Relaxed surfaces of ScHfAgSe2S2 (P4122)

Miller indices refer to the conventional cell with roughly a = 7.8 Å, c = 11.0 Å. A slab's termination, or an adsorbate's site, needn't be the most stable one. Unless it was free, the lattice is the bulk crystal's, which may come from another functional.

A (110) slab with NH3 added as an adsorbate (Ag8H3Hf8NS16Sc8Se16), relaxed in r2SCAN with the first 29 atoms held:
60
Lattice="10.8789 0 0 0 10.9831 0 0 0 25.9831" pbc="T T F"
Se 2.586 3.983 7.376
Se 5.384 7.176 7.401
S 7.975 9.412 7.44
S 0.323 1.412 7.469
Ag 1.492 8.219 7.484
Se 10.62 6.541 7.592
S 3.053 9.938 7.625
S 5.31 1.27 7.806
Se 8.121 4.175 7.758
Sc 10.876 3.825 7.912
Sc 7.92 6.939 7.92
Hf 5.625 9.716 7.95
Hf 2.734 1.494 7.956
Ag 9.491 0.012 8.605
Ag 4.092 5.467 8.934
Hf 8.084 4.134 10.34
Hf 0.071 6.837 10.302
Sc 2.7 9.494 10.299
Sc 5.501 1.519 10.361
S 10.672 4.27 10.366
S 8.345 6.692 10.373
Se 0.022 9.462 10.366
Se 2.802 1.262 10.464
Se 8.172 1.495 10.486
S 2.585 6.899 10.485
Se 5.403 9.766 10.459
S 5.547 4.114 10.595
Ag 1.353 2.998 11.743
Ag 6.792 7.985 11.74
S 0.119 6.873 12.893
Se 10.82 1.226 13.024
S 8.021 4.093 12.983
Se 2.722 9.47 13
Se 8.232 9.725 13.016
Se 5.443 1.507 13.116
S 5.232 6.697 13.104
Sc 0.059 9.465 13.128
Sc 8.102 1.5 13.169
Hf 5.468 4.123 13.188
S 2.886 4.263 13.212
Hf 2.66 6.814 13.162
Ag 9.544 5.644 14.545
Ag 4.007 10.978 14.886
Hf 0.065 1.246 15.526
Hf 8.115 9.59 15.523
Sc 5.464 7.082 15.559
Se 2.73 6.829 15.749
S 10.703 9.726 15.698
S 8.348 1.146 15.791
Sc 2.534 4.031 15.772
Ag 7.965 3.717 15.906
Se 5.404 4.33 15.85
S 5.704 9.523 15.994
S 2.427 1.523 16.063
Se 10.765 3.825 16.159
Se 8.061 7.079 16.183
N 2.734 4.258 18.054
H 3.699 4.219 18.363
H 2.336 5.135 18.373
H 2.228 3.502 18.503

A (110) slab with NH3 added as an adsorbate (Ag8H3Hf8NS16Sc8Se16), relaxed in r2SCAN with the first 29 atoms held:
60
Lattice="10.8789 0 0 0 10.9831 0 0 0 25.9831" pbc="T T F"
Se 2.586 3.983 7.376
Se 5.384 7.176 7.401
S 7.975 9.412 7.44
S 0.323 1.412 7.469
Ag 1.492 8.219 7.484
Se 10.62 6.541 7.592
S 3.053 9.938 7.625
S 5.31 1.27 7.806
Se 8.121 4.175 7.758
Sc 10.876 3.825 7.912
Sc 7.92 6.939 7.92
Hf 5.625 9.716 7.95
Hf 2.734 1.494 7.956
Ag 9.491 0.012 8.605
Ag 4.092 5.467 8.934
Hf 8.084 4.134 10.34
Hf 0.071 6.837 10.302
Sc 2.7 9.494 10.299
Sc 5.501 1.519 10.361
S 10.672 4.27 10.366
S 8.345 6.692 10.373
Se 0.022 9.462 10.366
Se 2.802 1.262 10.464
Se 8.172 1.495 10.486
S 2.585 6.899 10.485
Se 5.403 9.766 10.459
S 5.547 4.114 10.595
Ag 1.353 2.998 11.743
Ag 6.792 7.985 11.74
S 0.115 6.894 12.892
S 8.022 4.081 13.014
Se 2.747 9.495 13.006
Se 8.247 9.728 13.002
Se 10.853 1.254 13.127
Se 5.444 1.492 13.068
S 2.91 4.301 13.106
S 5.242 6.702 13.122
Hf 2.637 6.861 13.138
Sc 0.072 9.535 13.139
Sc 8.189 1.495 13.194
Hf 5.516 4.142 13.181
Ag 9.524 5.545 14.545
Ag 4.054 10.919 14.917
Hf 8.195 9.52 15.503
Sc 2.558 4.088 15.555
Sc 5.469 7.097 15.575
Hf 0.16 1.341 15.736
Ag 6.069 1.926 15.728
Se 2.715 6.82 15.734
S 10.731 9.7 15.685
S 8.37 1.077 15.832
Se 5.263 4.349 15.879
S 2.566 1.586 16.042
Se 0.003 3.898 16.118
Se 8.047 7.024 16.137
S 5.756 9.527 16.061
N 10.85 0.974 18.05
H 0.364 0.074 18.306
H 9.882 0.995 18.355
H 0.475 1.696 18.553
